Relaxed structures from a DFT study of a Ge vacancy near the interface of SiO2 on Si0.75Ge0.25(001) strained to Si

They can include metastable forms and reference structures, such as a clean host or a free molecule. Learned potentials proposed many of the starting structures, and made any amorphous part.

A periodic cell (Ge19H6O69Si113), relaxed in r2SCAN:
207
Lattice="10.8886 0 0 0 10.8886 0 0.5327 0.1803 30.2467" pbc="T T T"
O 2.82 8.205 0.186
O 8.325 2.719 0.283
Si 1.662 7.106 0.623
Si 1.288 1.302 0.747
Si 4.414 4.112 0.663
Si 3.94 9.331 0.659
Si 7.25 1.572 0.795
Si 7.458 7.408 0.807
Si 9.156 9.127 0.793
Si 9.44 3.795 0.863
Si 2.823 5.422 1.875
Si 2.832 0.051 2.006
Si 8.32 5.54 2
Si 0.106 8.207 2.005
Si 5.587 8.239 1.995
Si 5.681 2.765 2.095
Si 8.293 10.869 2.142
Si 0.041 2.623 2.214
Si 4.217 6.786 3.287
Si 4.221 1.395 3.385
Si 1.508 4.079 3.357
Si 6.993 4.166 3.425
Si 9.7 6.818 3.416
Si 1.48 9.561 3.376
Si 6.855 9.593 3.477
Si 9.606 1.302 3.563
Si 2.896 8.182 4.686
Si 2.889 2.769 4.755
Si 8.298 2.785 4.823
Ge 0.141 5.42 4.806
Ge 5.537 5.461 4.783
Si 8.293 8.2 4.753
Ge 5.519 0.051 4.908
Ge 0.128 10.834 4.861
Ge 1.526 1.395 6.172
Si 4.203 4.094 6.206
Si 9.643 4.073 6.225
Ge 6.945 6.848 6.194
Ge 1.558 6.854 6.152
Si 4.171 9.457 6.227
Si 9.608 9.505 6.21
Ge 6.922 1.515 6.295
Si 0.15 8.19 7.528
Si 10.992 2.713 7.567
Si 2.854 5.429 7.584
Si 8.309 5.469 7.593
Si 2.878 10.895 7.559
Si 8.269 10.896 7.574
Si 5.579 2.936 7.733
Si 5.522 8.084 7.664
Si 4.203 1.424 8.893
Si 9.608 1.387 8.925
Si 1.482 4.045 8.895
Si 9.706 6.835 8.873
Si 1.503 9.53 8.888
Si 6.913 9.516 8.912
Si 4.188 6.642 9.087
Si 6.934 4.384 9.188
Si 8.318 8.151 10.207
Si 2.868 2.754 10.274
Si 8.289 2.795 10.337
Ge 11.004 5.404 10.271
Si 2.842 8.164 10.307
Ge 5.526 10.912 10.265
Ge 10.991 10.865 10.304
Ge 6.964 6.524 11.311
Si 4.227 4.258 11.433
Si 9.585 9.475 11.631
Ge 1.557 1.344 11.673
Ge 6.874 1.435 11.695
Si 9.704 4.04 11.728
Ge 1.48 6.795 11.695
Si 4.194 9.525 11.662
Si 5.599 8.041 12.789
Si 5.498 2.903 13.014
Si 2.918 5.405 13.003
Si 8.331 5.432 13.015
Si 10.915 8.12 13.004
Si 8.208 10.817 12.955
Si 11.071 2.676 13.053
Si 2.889 10.878 13.112
Si 9.601 1.262 14.229
Si 4.285 6.852 14.292
Si 1.432 9.425 14.294
Si 6.872 9.412 14.29
Si 1.577 4.036 14.377
Si 6.969 4.146 14.427
Si 4.2 1.458 14.468
Si 9.625 6.795 14.455
Si 8.364 2.658 15.638
Si 2.84 8.142 15.639
Si 10.897 10.73 15.567
Ge 11.092 5.407 15.753
Ge 5.765 5.725 15.801
Si 8.248 8.196 15.764
Ge 5.599 10.883 15.756
Si 3.036 2.958 15.924
O 1.055 0.867 16.299
Si 10.071 3.62 16.922
Si 3.985 9.62 17.015
Si 7.289 1.152 17.067
Si 4.205 4.598 17.056
Si 1.816 6.574 17.064
Si 9.393 9.741 17.052
Si 0.796 2.007 17.42
O 2.311 2.612 17.416
Ge 6.925 7.162 17.477
O 3.014 5.597 17.61
O 8.36 10.909 17.597
H 3.047 10.557 17.694
O 5.008 4.008 18.346
H 9.642 4.003 18.279
O 6.751 2.002 18.357
O 1.091 7.232 18.367
O 9.955 8.955 18.382
Si 5.338 8.578 18.577
O 11.181 1.246 18.757
Si 6.313 3.394 19.065
O 7.553 4.451 19.117
Si 10.622 7.668 19.121
O 9.593 6.402 19.153
Si 8.013 6.007 19.351
O 5.934 9.864 19.432
O 4.725 7.559 19.723
Si 10.915 1.252 20.347
O 5.864 3.077 20.57
O 11.045 8.136 20.612
O 9.327 1.2 20.726
O 0.678 2.608 20.904
O 7.763 6.308 20.945
Si 5.635 10.416 20.933
O 0.689 10.778 20.94
O 4.63 0.788 21
O 3.271 2.997 21.21
Si 4.561 7.676 21.337
Si 4.719 2.346 21.438
O 1.593 4.973 21.649
Si 10.921 9.434 21.57
O 7.029 10.917 21.558
O 3.043 7.27 21.716
Si 8.589 0.252 21.829
Si 1.798 3.353 21.789
O 4.94 9.2 21.758
O 9.336 9.703 21.808
O 5.531 6.675 22.147
Si 7.024 6.111 22.381
Si 2.337 6.084 22.56
O 6.985 4.556 22.85
O 5.21 2.535 22.973
O 0.76 9.16 22.977
O 8.751 0.918 23.286
O 1.566 2.812 23.292
O 3.482 5.264 23.36
O 7.709 6.963 23.583
O 1.347 6.711 23.667
Si 6.206 3.5 23.813
H 2.012 3.228 24.036
Si 0.655 8.08 24.171
O 10.013 7.755 24.492
O 7.218 2.559 24.648
Si 8.098 1.203 24.728
O 5.346 4.35 24.893
Si 3.933 5.123 24.895
Si 8.573 7.223 24.929
O 7.184 10.813 25.173
O 1.355 8.662 25.49
O 2.757 4.219 25.564
O 4.072 6.575 25.575
O 9.325 1.455 25.753
O 8.719 5.824 25.752
O 7.936 8.366 25.897
O 5.424 8.85 25.992
H 2.83 10.616 26.126
Si 6.878 9.566 26.172
O 0.759 2.71 26.409
Si 4.533 7.67 26.678
Si 2.128 9.449 26.67
Si 10.153 2.253 26.881
Si 2.039 3.584 26.866
O 9.348 3.626 27.228
Si 8.967 5.208 27.231
O 3.217 8.393 27.292
O 3.121 2.635 27.599
O 5.296 4.169 27.674
O 6.936 10.192 27.676
O 1.633 4.799 27.843
O 5.383 6.851 27.802
O 1.064 9.959 27.784
O 10.186 6.045 27.93
O 5.38 1.459 27.991
O 10.342 1.207 28.114
O 7.604 5.396 28.074
Si 4.576 2.833 28.27
Si 6.021 5.464 28.357
Si 6.162 0.245 28.744
Si 0.577 5.551 28.805
Si 11.027 10.794 28.815
O 1.376 6.754 29.537
O 9.924 9.79 29.465
H 7.692 7.363 29.62
O 5.107 10.209 29.562
O 7.224 0.948 29.733
O 4.436 3.124 29.86
O 10.903 4.48 29.87
O 5.777 5.369 29.966
O 1.004 0.383 30.091
H 2.359 2.466 30.051

A periodic cell (Ge19H6O69Si113), relaxed in r2SCAN:
207
Lattice="10.8886 0 0 0 10.8886 0 0.5327 0.1803 30.2467" pbc="T T T"
O 2.825 8.209 0.157
O 8.34 2.721 0.253
Si 4.416 4.132 0.635
Si 1.666 7.113 0.595
Si 3.945 9.33 0.637
Si 1.287 1.289 0.717
Si 9.145 9.108 0.747
Si 7.26 1.577 0.762
Si 9.454 3.791 0.844
Si 7.456 7.383 0.781
Si 2.825 5.428 1.843
Si 2.834 0.05 1.978
Si 5.694 2.785 2.05
Si 8.335 5.53 1.987
Si 0.101 8.211 1.965
Si 5.584 8.219 1.96
Si 8.297 10.856 2.093
Si 0.057 2.619 2.187
Si 4.225 1.426 3.321
Si 1.521 4.083 3.316
Si 4.203 6.787 3.269
Si 1.468 9.562 3.343
Si 7.01 4.151 3.41
Si 9.718 6.816 3.388
Si 6.859 9.571 3.42
Si 9.62 1.277 3.517
Si 2.887 2.772 4.717
Ge 5.539 5.455 4.744
Si 2.857 8.184 4.66
Si 8.307 8.199 4.713
Ge 5.516 0.06 4.794
Si 8.322 2.745 4.788
Ge 0.174 5.42 4.765
Ge 0.131 10.829 4.848
Ge 6.951 6.849 6.136
Si 4.134 9.543 6.114
Ge 1.527 1.406 6.156
Ge 6.939 1.425 6.214
Si 9.704 4.041 6.155
Si 4.201 4.091 6.164
Ge 1.545 6.845 6.168
Si 9.616 9.486 6.199
Si 8.341 5.409 7.462
Si 5.52 8.236 7.466
Si 0.147 2.724 7.582
Si 5.555 2.796 7.583
Si 2.902 5.455 7.572
Si 10.987 8.162 7.561
Si 2.841 10.896 7.554
Si 8.3 10.874 7.573
Si 4.193 1.405 8.893
Si 9.639 1.37 8.938
Si 1.534 4.082 8.918
Si 6.994 4.144 8.896
Si 9.606 6.77 8.878
Si 4.259 6.878 8.9
Si 1.475 9.519 8.907
Si 6.889 9.501 8.883
Si 7.962 7.849 10.197
Si 2.971 2.828 10.304
Si 8.3 2.77 10.301
Ge 10.992 5.414 10.277
Ge 5.956 5.834 10.274
Si 2.87 8.201 10.281
Ge 10.917 10.784 10.321
Ge 5.532 10.903 10.272
Si 9.407 9.283 11.609
Ge 1.541 1.374 11.654
Ge 6.896 1.42 11.705
Si 9.58 4.152 11.721
Si 4.421 4.269 11.661
Ge 1.518 6.796 11.678
Si 4.259 9.486 11.693
Si 5.697 8.094 13.015
Si 10.895 8.082 12.997
Si 8.206 10.782 12.97
Si 11.025 2.742 13.052
Si 2.961 5.457 13.058
Si 8.206 5.556 13.128
Si 2.89 10.878 13.133
Si 5.566 2.832 13.151
Si 9.608 1.264 14.218
Si 1.405 9.422 14.287
Si 1.586 4.061 14.384
Si 4.293 6.89 14.399
Si 6.885 9.503 14.443
Si 4.199 1.437 14.53
Si 6.992 4.148 14.533
Si 9.633 6.792 14.518
Si 10.899 10.748 15.581
Si 8.398 2.63 15.69
Si 2.795 8.166 15.699
Ge 11.113 5.399 15.808
Si 8.288 8.226 15.841
Si 3.042 2.976 15.944
Ge 5.771 5.732 15.89
Ge 5.581 10.932 15.897
O 1.074 0.891 16.283
Si 10.093 3.607 16.97
Si 4.206 4.6 17.119
Si 1.815 6.576 17.134
Si 3.947 9.634 17.083
Si 9.429 9.766 17.12
Si 7.31 1.167 17.157
Si 0.822 1.997 17.442
O 2.332 2.611 17.439
Ge 6.937 7.193 17.525
O 3.019 5.602 17.674
O 8.377 10.914 17.673
H 3.024 10.555 17.802
H 9.637 3.988 18.319
O 6.81 2.03 18.448
O 4.998 3.976 18.399
O 1.105 7.223 18.447
O 10.012 8.993 18.448
Si 5.326 8.584 18.609
O 0.333 1.196 18.762
Si 6.323 3.416 19.128
O 7.544 4.493 19.163
O 9.594 6.433 19.197
Si 10.639 7.686 19.187
Si 8.013 6.044 19.398
O 5.919 9.876 19.456
O 4.727 7.558 19.753
Si 10.939 1.239 20.351
O 5.874 3.104 20.634
O 9.349 1.187 20.718
O 11.05 8.142 20.684
O 0.692 2.613 20.877
O 4.65 0.799 21.043
O 7.766 6.344 20.99
Si 5.644 10.42 20.963
O 0.719 10.784 20.981
O 3.275 2.995 21.245
Si 4.557 7.681 21.365
Si 4.726 2.357 21.484
O 1.593 4.982 21.625
Si 10.948 9.451 21.631
O 7.052 10.899 21.566
O 3.033 7.289 21.734
Si 8.605 0.271 21.844
Si 1.792 3.363 21.784
O 4.949 9.202 21.787
O 9.369 9.733 21.886
O 5.512 6.663 22.169
Si 7.011 6.122 22.413
Si 2.327 6.087 22.554
O 6.997 4.564 22.875
O 5.212 2.543 23.021
O 0.803 9.177 23.031
O 8.734 0.999 23.274
O 1.52 2.836 23.286
O 3.471 5.26 23.347
O 7.663 6.986 23.62
O 1.333 6.695 23.666
Si 6.211 3.52 23.846
H 1.973 3.243 24.032
Si 0.654 8.063 24.19
O 9.998 7.754 24.451
Si 8.095 1.227 24.732
O 7.213 2.585 24.7
O 5.347 4.394 24.903
Si 3.92 5.139 24.885
Si 8.57 7.234 24.937
O 7.193 10.817 25.144
O 2.753 4.22 25.547
O 1.322 8.591 25.546
O 4.035 6.599 25.557
O 8.727 5.83 25.747
O 9.328 1.447 25.755
O 7.963 8.384 25.914
O 5.442 8.848 25.945
H 2.789 10.596 26.04
Si 6.887 9.575 26.151
O 0.759 2.708 26.391
Si 4.541 7.685 26.648
Si 2.126 9.444 26.659
Si 2.036 3.586 26.849
Si 10.158 2.253 26.876
O 9.356 3.627 27.218
Si 8.971 5.207 27.223
O 3.25 8.431 27.285
O 3.115 2.638 27.583
O 6.927 10.206 27.65
O 5.287 4.174 27.654
O 1.63 4.806 27.818
O 5.399 6.856 27.756
O 1.095 9.984 27.786
O 10.182 6.049 27.926
O 5.37 1.468 27.976
O 10.351 1.213 28.112
O 7.603 5.384 28.058
Si 4.568 2.842 28.255
Si 6.02 5.469 28.327
Si 6.16 0.256 28.722
Si 0.582 5.557 28.788
Si 11.022 10.789 28.807
O 9.914 9.765 29.415
O 1.385 6.764 29.505
O 5.115 10.218 29.546
H 7.697 7.318 29.597
O 7.233 0.962 29.696
O 4.423 3.14 29.843
O 10.922 4.487 29.859
O 5.766 5.392 29.933
H 2.348 2.416 29.979
O 0.958 0.359 30.116

A periodic cell (Ge19H6O69Si113), relaxed in r2SCAN:
207
Lattice="10.8886 0 0 0 10.8886 0 0.5327 0.1803 30.2467" pbc="T T T"
O 2.814 8.2 0.188
O 8.324 2.714 0.287
Si 1.656 7.103 0.629
Si 1.284 1.293 0.749
Si 4.4 4.118 0.665
Si 3.94 9.322 0.658
Si 7.244 1.57 0.797
Si 7.467 7.39 0.812
Si 9.152 9.121 0.794
Si 9.441 3.784 0.871
Si 2.798 5.413 1.888
Si 2.831 0.045 2.004
Si 8.338 5.534 2.02
Si 0.102 8.206 2.01
Si 5.582 8.212 1.983
Si 5.682 2.782 2.088
Si 8.283 10.86 2.142
Si 10.927 2.613 2.22
Si 4.205 6.771 3.286
Si 4.208 1.422 3.361
Si 1.468 4.083 3.384
Si 6.997 4.168 3.433
Si 9.719 6.816 3.44
Si 1.476 9.558 3.378
Si 6.847 9.562 3.462
Si 9.598 1.296 3.565
Si 2.878 8.163 4.683
Ge 5.506 0.054 4.84
Si 2.868 2.778 4.753
Si 8.302 2.788 4.83
Ge 5.531 5.456 4.787
Si 8.293 8.184 4.759
Ge 0.116 5.414 4.882
Ge 0.121 10.828 4.862
Ge 1.496 1.413 6.17
Ge 6.926 1.462 6.234
Si 4.193 4.088 6.205
Ge 1.587 6.836 6.211
Ge 6.942 6.833 6.204
Si 4.144 9.505 6.156
Si 9.616 9.484 6.212
Si 9.562 4.089 6.311
Si 2.809 10.85 7.528
Si 5.512 2.779 7.642
Si 11.011 2.761 7.588
Si 10.988 8.129 7.556
Si 5.569 8.234 7.554
Si 8.31 10.924 7.551
Si 8.112 5.394 7.733
Si 2.977 5.471 7.667
Si 4.147 1.334 8.86
Si 9.622 1.413 8.924
Si 1.542 4.077 8.918
Si 9.616 6.777 8.897
Si 1.462 9.499 8.886
Si 6.948 9.58 8.892
Si 4.375 6.882 9.042
Si 6.596 4.128 9.272
Si 8.29 8.181 10.21
Si 2.906 2.717 10.264
Si 8.24 2.756 10.339
Ge 11.002 5.403 10.266
Si 2.879 8.21 10.301
Ge 5.528 10.914 10.268
Ge 10.987 10.872 10.301
Si 4.519 4.033 11.355
Ge 6.758 6.778 11.365
Ge 1.56 6.758 11.65
Si 9.618 9.45 11.632
Ge 1.528 1.379 11.667
Ge 6.92 1.356 11.735
Si 9.635 4.075 11.691
Si 4.162 9.597 11.695
Si 3.115 5.379 12.85
Si 8.208 5.459 12.936
Si 5.588 8.217 12.904
Si 11.047 2.735 13.025
Si 10.966 8.077 12.971
Si 8.269 10.78 12.994
Si 5.534 2.765 13.095
Si 2.841 10.916 13.128
Si 9.629 1.29 14.233
Si 1.675 4.061 14.265
Si 4.308 6.864 14.277
Si 1.422 9.416 14.292
Si 6.963 4.135 14.425
Si 9.595 6.783 14.381
Si 6.9 9.484 14.389
Si 4.187 1.412 14.525
Si 8.371 2.667 15.642
Ge 11.136 5.406 15.637
Si 2.841 8.128 15.623
Si 10.906 10.739 15.57
Ge 5.776 5.735 15.792
Si 8.278 8.183 15.774
Ge 5.592 10.896 15.845
Si 3.047 2.974 15.899
O 1.08 0.851 16.316
Si 10.11 3.642 16.856
Si 4.215 4.606 17.041
Si 1.81 6.568 17.034
Si 3.979 9.58 17.038
Si 7.298 1.168 17.099
Si 9.408 9.745 17.056
Si 0.806 2.019 17.406
O 2.31 2.645 17.389
Ge 6.942 7.156 17.479
O 3.008 5.592 17.589
O 8.368 10.91 17.598
H 3.021 10.495 17.72
H 9.712 4.12 18.193
O 5.032 4.01 18.32
O 1.076 7.21 18.338
O 6.788 2.01 18.403
O 9.975 8.972 18.391
Si 5.349 8.557 18.587
O 11.184 1.285 18.755
Si 6.326 3.41 19.074
O 7.576 4.454 19.128
Si 10.633 7.675 19.12
O 9.594 6.421 19.176
Si 8.018 6.014 19.364
O 5.936 9.857 19.429
O 4.761 7.535 19.743
Si 10.915 1.268 20.345
O 5.846 3.119 20.575
O 11.081 8.147 20.602
O 9.327 1.204 20.722
O 0.667 2.622 20.918
Si 5.638 10.421 20.925
O 0.696 10.793 20.93
O 4.646 0.804 20.981
O 7.752 6.315 20.954
O 3.26 2.993 21.22
Si 4.716 2.358 21.437
Si 4.571 7.68 21.353
Si 10.935 9.444 21.56
O 7.035 10.91 21.552
O 1.591 4.982 21.654
O 3.05 7.273 21.719
Si 8.594 0.249 21.822
Si 1.791 3.362 21.8
O 4.931 9.213 21.754
O 9.348 9.703 21.793
O 5.535 6.695 22.187
Si 7.027 6.118 22.397
Si 2.339 6.091 22.564
O 6.984 4.561 22.86
O 5.212 2.535 22.971
O 0.764 9.171 22.974
O 8.752 0.912 23.281
O 1.556 2.825 23.304
O 3.481 5.264 23.363
O 7.726 6.965 23.592
O 1.354 6.725 23.671
Si 6.206 3.5 23.816
H 2 3.243 24.048
Si 0.662 8.095 24.172
O 10.023 7.766 24.505
O 7.219 2.556 24.645
Si 8.099 1.201 24.723
O 5.341 4.344 24.898
Si 3.931 5.121 24.898
Si 8.584 7.229 24.941
O 7.184 10.811 25.169
O 1.366 8.684 25.484
O 2.752 4.22 25.568
O 4.07 6.574 25.577
O 9.325 1.452 25.749
O 8.725 5.829 25.763
O 7.942 8.37 25.906
O 5.426 8.848 25.985
H 2.838 10.631 26.145
Si 6.878 9.567 26.172
O 0.754 2.71 26.412
Si 4.533 7.672 26.675
Si 2.134 9.46 26.676
Si 10.148 2.249 26.882
Si 2.033 3.585 26.869
O 9.342 3.621 27.23
Si 8.961 5.204 27.24
O 3.22 8.397 27.291
O 3.112 2.635 27.605
O 5.283 4.171 27.677
O 6.93 10.196 27.674
O 1.626 4.801 27.844
O 5.385 6.855 27.798
O 1.067 9.959 27.792
O 10.176 6.039 27.948
O 5.37 1.46 27.996
O 10.335 1.201 28.113
O 7.593 5.385 28.078
Si 4.567 2.834 28.275
Si 6.011 5.465 28.358
Si 6.155 0.245 28.744
Si 0.572 5.546 28.814
Si 11.02 10.789 28.818
O 1.369 6.75 29.544
O 9.92 9.778 29.463
H 7.722 7.322 29.624
O 5.104 10.204 29.56
O 7.217 0.949 29.733
O 4.426 3.126 29.865
O 10.907 4.47 29.878
H 2.355 2.452 30.047
O 5.753 5.381 29.966
O 0.983 0.381 30.102

A periodic cell (Ge19H6O69Si113, charge +1, net moment 1 μB), relaxed in r2SCAN:
207
Lattice="10.8886 0 0 0 10.8886 0 0.5327 0.1803 30.2467" pbc="T T T"
O 2.831 8.218 0.171
O 8.341 2.734 0.265
Si 4.418 4.131 0.637
Si 1.67 7.12 0.597
Si 3.951 9.342 0.637
Si 1.292 1.302 0.722
Si 7.263 1.586 0.765
Si 9.456 3.804 0.846
Si 7.47 7.407 0.788
Si 9.162 9.131 0.766
Si 2.825 5.435 1.853
Si 2.841 0.062 1.984
Si 8.341 5.548 1.99
Si 0.117 8.223 1.98
Si 5.596 8.239 1.967
Si 5.697 2.791 2.062
Si 8.305 10.88 2.111
Si 0.056 2.631 2.196
Si 4.226 1.431 3.338
Si 1.51 4.095 3.335
Si 4.218 6.797 3.262
Si 7.008 4.177 3.406
Si 9.725 6.835 3.396
Si 1.485 9.577 3.354
Si 6.867 9.598 3.434
Si 9.619 1.308 3.538
Si 2.887 2.783 4.727
Si 2.895 8.193 4.665
Si 8.315 8.218 4.718
Ge 5.525 0.078 4.831
Si 8.317 2.795 4.802
Ge 0.157 5.433 4.797
Ge 5.544 5.473 4.753
Ge 0.136 10.844 4.849
Ge 6.961 6.866 6.14
Si 4.161 9.53 6.149
Ge 1.523 1.417 6.157
Ge 6.941 1.489 6.234
Si 4.206 4.106 6.168
Si 9.659 4.084 6.21
Ge 1.572 6.866 6.156
Si 9.622 9.508 6.195
Si 0.136 8.178 7.536
Si 5.574 8.218 7.536
Si 2.859 10.9 7.543
Si 0.133 2.749 7.575
Si 5.548 2.863 7.647
Si 2.91 5.449 7.594
Si 8.29 5.471 7.56
Si 8.3 10.92 7.555
Si 4.192 1.405 8.887
Si 9.628 1.405 8.917
Si 1.521 4.079 8.917
Si 9.677 6.816 8.876
Si 4.245 6.875 8.916
Si 1.494 9.529 8.879
Si 6.93 9.564 8.895
Si 6.918 4.244 9.03
Si 8.267 8.135 10.191
Si 2.885 2.745 10.286
Si 8.267 2.784 10.334
Ge 10.995 5.407 10.276
Si 2.862 8.187 10.312
Ge 5.523 10.915 10.272
Ge 10.976 10.854 10.31
Ge 6.85 6.649 11.428
Si 9.566 9.44 11.636
Ge 1.527 1.356 11.683
Ge 6.879 1.411 11.715
Si 4.234 4.056 11.684
Si 9.665 4.054 11.718
Ge 1.508 6.777 11.682
Si 4.168 9.568 11.686
Si 5.54 8.122 12.884
Si 8.253 5.401 13.015
Si 10.917 8.089 12.996
Si 8.211 10.798 12.972
Si 11.037 2.695 13.057
Si 2.92 5.413 13.052
Si 2.846 10.888 13.138
Si 5.519 2.769 13.163
Si 9.591 1.262 14.243
Si 1.403 9.411 14.307
Si 1.557 4.032 14.398
Si 9.588 6.781 14.441
Si 4.265 6.861 14.353
Si 6.871 9.442 14.355
Si 6.954 4.122 14.492
Si 4.17 1.389 14.558
Si 10.882 10.729 15.582
Si 8.36 2.637 15.68
Si 2.802 8.139 15.676
Ge 11.051 5.392 15.764
Ge 5.755 5.726 15.84
Si 8.246 8.186 15.783
Ge 5.573 10.847 15.847
Si 3.018 2.945 15.949
O 1.05 0.868 16.297
Si 10.063 3.602 16.958
Si 7.274 1.138 17.114
Si 4.186 4.587 17.079
Si 1.781 6.562 17.084
Si 3.949 9.587 17.079
Si 9.392 9.732 17.08
Si 0.791 1.988 17.443
O 2.302 2.601 17.44
Ge 6.924 7.161 17.501
O 2.981 5.579 17.61
O 8.35 10.892 17.621
H 3.02 10.54 17.748
H 9.63 3.992 18.311
O 6.748 1.997 18.396
O 4.992 3.99 18.357
O 1.073 7.21 18.394
O 9.953 8.943 18.4
Si 5.328 8.557 18.616
O 11.176 1.207 18.762
Si 6.298 3.391 19.095
O 7.535 4.45 19.128
O 9.579 6.394 19.173
Si 10.61 7.657 19.155
Si 8.001 6 19.378
O 5.922 9.854 19.449
O 4.742 7.524 19.753
Si 10.91 1.235 20.357
O 5.843 3.086 20.596
O 11.034 8.13 20.638
O 9.321 1.179 20.721
O 0.669 2.601 20.891
O 4.632 0.783 21.015
O 7.741 6.312 20.96
Si 5.63 10.406 20.956
O 0.692 10.769 20.957
O 3.255 2.977 21.233
Si 4.553 7.661 21.367
Si 4.707 2.339 21.466
O 1.58 4.966 21.639
Si 10.924 9.43 21.601
O 7.03 10.896 21.57
O 3.029 7.263 21.72
Si 8.587 0.247 21.843
Si 1.778 3.347 21.793
O 4.929 9.189 21.772
O 9.342 9.703 21.846
O 5.516 6.662 22.183
Si 7.012 6.104 22.403
Si 2.323 6.072 22.559
O 6.988 4.545 22.856
O 5.208 2.526 22.996
O 0.778 9.153 22.997
O 8.746 0.949 23.282
O 1.524 2.814 23.294
O 3.472 5.248 23.349
O 7.694 6.961 23.597
O 1.341 6.694 23.674
Si 6.206 3.498 23.828
H 1.972 3.228 24.039
Si 0.655 8.064 24.182
O 10.007 7.746 24.478
Si 8.1 1.211 24.731
O 7.215 2.565 24.672
O 5.346 4.364 24.894
Si 3.928 5.127 24.884
Si 8.572 7.221 24.933
O 7.192 10.812 25.158
O 1.338 8.629 25.516
O 2.758 4.218 25.556
O 4.061 6.584 25.557
O 9.328 1.451 25.757
O 8.718 5.82 25.753
O 7.946 8.367 25.904
O 5.431 8.853 25.964
H 2.818 10.606 26.079
Si 6.884 9.566 26.157
O 0.761 2.715 26.404
Si 4.538 7.677 26.653
Si 2.134 9.447 26.66
Si 10.157 2.255 26.878
Si 2.041 3.588 26.857
O 9.353 3.626 27.233
Si 8.97 5.206 27.229
O 3.235 8.407 27.285
O 3.12 2.639 27.597
O 5.295 4.178 27.664
O 6.937 10.196 27.661
O 1.642 4.808 27.832
O 5.398 6.86 27.772
O 1.093 9.975 27.79
O 10.187 6.049 27.928
O 5.387 1.472 27.979
O 10.352 1.215 28.117
O 7.61 5.392 28.079
Si 4.578 2.843 28.257
Si 6.024 5.475 28.336
Si 6.17 0.257 28.721
Si 0.587 5.563 28.788
Si 11.033 10.796 28.805
O 9.928 9.78 29.439
O 1.384 6.772 29.516
H 7.713 7.345 29.603
O 5.117 10.228 29.551
O 7.236 0.959 29.712
O 4.437 3.135 29.851
O 10.931 4.498 29.87
O 5.767 5.397 29.947
H 2.358 2.45 30.008
O 0.981 0.374 30.11
